Relaxed structures from a DFT study of these cases:
- bulk tetragonal (P4mm) PbTiO3; stress-free
- bulk CsCl-type IrAl; stress-free
- a shorted capacitor of tetragonal (P4mm) PbTiO3 (001) between Ir-ended IrAl(001) electrodes; 17 cation planes thick, ending in TiO2, CsCl-type IrAl strained to fit the film, abrupt single-domain model

They can include metastable forms, forms that only their symmetry keeps from distorting, and reference structures, such as a clean host or a free molecule. Many lattices were held, and may come from another functional. Learned potentials proposed many of the starting structures, and made any amorphous part.

A periodic stack of film and electrode (6 Al, 8 Ir, 26 O, 8 Pb and 9 Ti atoms), relaxed in r2SCAN+rVV10 with its third lattice vector free:
57
Lattice="3.8785 0 0 0 3.8785 0 0 0 46.915" pbc="T T T"
O 1.939 0 1.642
O 0 1.939 1.642
Ti 1.939 1.939 1.935
O 1.939 1.939 3.729
Pb 0 0 4.108
O 1.939 0 5.759
O 0 1.939 5.759
Ti 1.939 1.939 6.049
O 1.939 1.939 7.842
Pb 0 0 8.222
O 1.939 0 9.872
O 0 1.939 9.872
Ti 1.939 1.939 10.162
O 1.939 1.939 11.955
Pb 0 0 12.336
O 1.939 0 13.987
O 0 1.939 13.987
Ti 1.939 1.939 14.278
O 1.939 1.939 16.071
Pb 0 0 16.451
O 1.939 0 18.1
O 0 1.939 18.1
Ti 1.939 1.939 18.389
O 1.939 1.939 20.183
Pb 0 0 20.563
O 1.939 0 22.212
O 0 1.939 22.212
Ti 1.939 1.939 22.5
O 1.939 1.939 24.296
Pb 0 0 24.668
O 1.939 0 26.318
O 0 1.939 26.318
Ti 1.939 1.939 26.602
O 1.939 1.939 28.411
Pb 0 0 28.726
O 1.939 0 30.323
O 0 1.939 30.323
Ti 1.939 1.939 30.629
Ir 1.939 0 32.515
Ir 0 1.939 32.515
Al 0 0 34.09
Al 1.939 1.939 34.15
Ir 1.939 0 35.81
Ir 0 1.939 35.81
Al 0 0 37.509
Al 1.939 1.939 37.51
Ir 1.939 0 39.217
Ir 0 1.939 39.217
Al 1.939 1.939 40.832
Al 0 0 40.855
Ir 1.939 0 42.421
Ir 0 1.939 42.421
O 1.939 0 44.485
O 0 1.939 44.485
Ti 1.939 1.939 44.743
O 1.939 1.939 46.537
Pb 0 0 46.899
